Relaxed surfaces of TiWNi6 (Pmm2)

Miller indices refer to the conventional cell with roughly a = 5.0 Å, b = 4.2 Å, c = 4.5 Å. A slab's termination, or an adsorbate's site, needn't be the most stable one. Unless it was free, the lattice is the bulk crystal's, which may come from another functional.

A (001) slab (12 Ni, 2 Ti and 2 W atoms), relaxed in RPBE with the first 8 atoms held:
16
Lattice="4.2267 0 0 0 5.0947 0 0 0 22.3191" pbc="T T F"
Ni 0 1.272 6.207
Ni 0 3.823 6.207
Ni 2.113 0 6.776
W 2.113 2.547 7.001
Ti 0 0 8.337
Ni 0 2.547 8.409
Ni 2.113 1.286 9.181
Ni 2.113 3.808 9.181
Ni 0 1.28 10.644
Ni 0 3.815 10.644
Ni 2.113 0 11.336
W 2.113 2.547 11.518
Ti 0 0 12.83
Ni 0 2.547 12.987
Ni 2.113 1.287 13.637
Ni 2.113 3.808 13.637

A (001) slab with H added as an adsorbate (1 H, 24 Ni, 4 Ti and 4 W atoms), relaxed in RPBE with the first 16 atoms held:
33
Lattice="4.2267 5.0947 0 -4.2267 5.0947 0 0 0 22.3191" pbc="T T F"
Ni 0 1.272 6.207
Ni 0 3.823 6.207
Ni 0 6.366 6.207
Ni 0 8.918 6.207
Ni -2.113 5.095 6.776
Ni 2.113 5.095 6.776
W -2.113 2.547 7.001
W 2.113 2.547 7.001
Ti 0 0 8.337
Ti 0 5.095 8.337
Ni 0 2.547 8.409
Ni 0 7.642 8.409
Ni -2.113 3.808 9.181
Ni 2.113 3.808 9.181
Ni -2.113 6.381 9.181
Ni 2.113 6.381 9.181
Ni -0.005 1.28 10.643
Ni -0.005 8.909 10.643
Ni 0.009 3.819 10.655
Ni 0.009 6.371 10.655
Ni -2.115 5.095 11.332
Ni 2.12 5.095 11.318
W -2.116 2.558 11.507
W -2.116 7.631 11.507
Ti 4.224 5.095 12.845
Ti 0.024 5.095 12.88
Ni -0.022 2.534 12.978
Ni -0.022 7.655 12.978
Ni -2.11 3.811 13.618
Ni -2.11 6.379 13.618
Ni 2.131 3.794 13.689
Ni 2.131 6.395 13.689
H 1.381 5.095 14.439

A (001) slab with H added as an adsorbate (1 H, 24 Ni, 4 Ti and 4 W atoms), relaxed in RPBE with the first 16 atoms held:
33
Lattice="4.2267 5.0947 0 -4.2267 5.0947 0 0 0 22.3191" pbc="T T F"
Ni -2.113 3.802 6.205
Ni 2.113 3.802 6.205
Ni -2.113 6.387 6.205
Ni 2.113 6.387 6.205
Ni 0 2.547 6.852
Ni 0 7.642 6.852
Ti 0 0 6.992
Ti 0 5.095 6.992
W -2.113 2.547 8.344
W 2.113 2.547 8.344
Ni -2.113 5.095 8.464
Ni 2.113 5.095 8.464
Ni 0 1.284 9.181
Ni 0 3.811 9.181
Ni 0 6.378 9.181
Ni 0 8.906 9.181
Ni 2.111 3.804 10.646
Ni -2.116 6.385 10.646
Ni -2.108 3.801 10.656
Ni 2.119 6.389 10.656
Ni 0.007 2.547 11.384
Ni -0.002 7.642 11.381
Ti 0.002 5.104 11.511
Ti 0.002 10.181 11.511
W -2.102 7.642 12.829
W -2.102 2.547 12.86
Ni -2.138 5.108 13.06
Ni 2.089 5.081 13.06
Ni 0.002 6.372 13.61
Ni 0.002 8.912 13.61
Ni 0.025 1.266 13.671
Ni 0.025 3.829 13.671
H -0.881 2.547 14.401

A (001) slab with H added as an adsorbate (1 H, 24 Ni, 4 Ti and 4 W atoms), relaxed in RPBE with the first 16 atoms held:
33
Lattice="4.2267 5.0947 0 -4.2267 5.0947 0 0 0 22.3191" pbc="T T F"
Ni -2.113 3.802 6.205
Ni 2.113 3.802 6.205
Ni -2.113 6.387 6.205
Ni 2.113 6.387 6.205
Ni 0 2.547 6.852
Ni 0 7.642 6.852
Ti 0 0 6.992
Ti 0 5.095 6.992
W -2.113 2.547 8.344
W 2.113 2.547 8.344
Ni -2.113 5.095 8.464
Ni 2.113 5.095 8.464
Ni 0 1.284 9.181
Ni 0 3.811 9.181
Ni 0 6.378 9.181
Ni 0 8.906 9.181
Ni 2.113 3.799 10.646
Ni 2.113 6.39 10.646
Ni -2.117 3.812 10.659
Ni -2.117 6.378 10.659
Ni -0.007 2.559 11.386
Ni -0.007 7.631 11.386
Ti 0.009 5.095 11.504
Ti 4.223 5.095 11.525
W 2.092 2.542 12.824
W 2.092 7.648 12.824
Ni 2.107 5.095 13.029
Ni -2.105 5.095 13.131
Ni -0.026 1.282 13.613
Ni -0.005 3.821 13.627
Ni -0.005 6.369 13.627
Ni -0.026 8.908 13.613
H -0.902 5.095 14.374

A (001) slab with H added as an adsorbate (1 H, 24 Ni, 4 Ti and 4 W atoms), relaxed in RPBE with the first 16 atoms held:
33
Lattice="4.2267 5.0947 0 -4.2267 5.0947 0 0 0 22.3191" pbc="T T F"
Ni 0 1.272 6.207
Ni 0 3.823 6.207
Ni 0 6.366 6.207
Ni 0 8.918 6.207
Ni -2.113 5.095 6.776
Ni 2.113 5.095 6.776
W -2.113 2.547 7.001
W 2.113 2.547 7.001
Ti 0 0 8.337
Ti 0 5.095 8.337
Ni 0 2.547 8.409
Ni 0 7.642 8.409
Ni -2.113 3.808 9.181
Ni 2.113 3.808 9.181
Ni -2.113 6.381 9.181
Ni 2.113 6.381 9.181
Ni 0 6.364 10.64
Ni 0 8.92 10.64
Ni 0 1.292 10.669
Ni 0 3.802 10.669
Ni -2.113 5.095 11.343
Ni 2.113 5.095 11.343
W -2.084 7.642 11.503
W 2.084 7.642 11.503
Ti 0 5.117 12.843
Ti 0 10.167 12.843
Ni 0 2.547 12.942
Ni 0 7.642 12.996
Ni -2.12 3.806 13.637
Ni 2.12 3.806 13.637
Ni -2.107 6.383 13.637
Ni 2.107 6.383 13.637
H 0 2.547 14.455

A (001) slab with OH added as an adsorbate (1 H, 24 Ni, 1 O, 4 Ti and 4 W atoms), relaxed in RPBE with the first 16 atoms held:
34
Lattice="4.2267 5.0947 0 -4.2267 5.0947 0 0 0 22.3191" pbc="T T F"
Ni 0 1.272 6.207
Ni 0 3.823 6.207
Ni 0 6.366 6.207
Ni 0 8.918 6.207
Ni -2.113 5.095 6.776
Ni 2.113 5.095 6.776
W -2.113 2.547 7.001
W 2.113 2.547 7.001
Ti 0 0 8.337
Ti 0 5.095 8.337
Ni 0 2.547 8.409
Ni 0 7.642 8.409
Ni -2.113 3.808 9.181
Ni 2.113 3.808 9.181
Ni -2.113 6.381 9.181
Ni 2.113 6.381 9.181
Ni -0.006 1.277 10.635
Ni -0.006 8.913 10.635
Ni 0.009 3.817 10.659
Ni 0.009 6.373 10.659
Ni -2.107 5.095 11.32
Ni 2.102 5.095 11.348
W 2.108 2.546 11.501
W 2.108 7.643 11.501
Ti -4.196 5.095 12.802
Ni -0.038 2.524 12.948
Ti -0.006 5.095 12.946
Ni -0.038 7.666 12.948
Ni -2.108 3.823 13.613
Ni -2.108 6.366 13.613
Ni 2.19 3.768 13.717
Ni 2.19 6.422 13.717
O 1.029 5.095 14.692
H 0.759 5.095 15.624

A (001) slab with OH added as an adsorbate (1 H, 24 Ni, 1 O, 4 Ti and 4 W atoms), relaxed in RPBE with the first 16 atoms held:
34
Lattice="4.2267 5.0947 0 -4.2267 5.0947 0 0 0 22.3191" pbc="T T F"
Ni 0 1.272 6.207
Ni 0 3.823 6.207
Ni 0 6.366 6.207
Ni 0 8.918 6.207
Ni -2.113 5.095 6.776
Ni 2.113 5.095 6.776
W -2.113 2.547 7.001
W 2.113 2.547 7.001
Ti 0 0 8.337
Ti 0 5.095 8.337
Ni 0 2.547 8.409
Ni 0 7.642 8.409
Ni -2.113 3.808 9.181
Ni 2.113 3.808 9.181
Ni -2.113 6.381 9.181
Ni 2.113 6.381 9.181
Ni 0 3.819 10.631
Ni 0 6.367 10.63
Ni 0 8.917 10.645
Ni 0 1.269 10.654
Ni -2.14 5.094 11.353
Ni 2.14 5.094 11.353
W -2.112 7.643 11.489
W 2.112 7.643 11.489
Ti 0 5.094 12.804
Ni 0 2.558 12.936
Ni 0 7.64 12.943
Ti 0 0.001 13.13
Ni -2.08 3.785 13.619
Ni 2.08 3.785 13.619
Ni -2.071 6.397 13.615
Ni 2.071 6.397 13.615
O 0 0.105 15.028
H 0 0.93 15.542
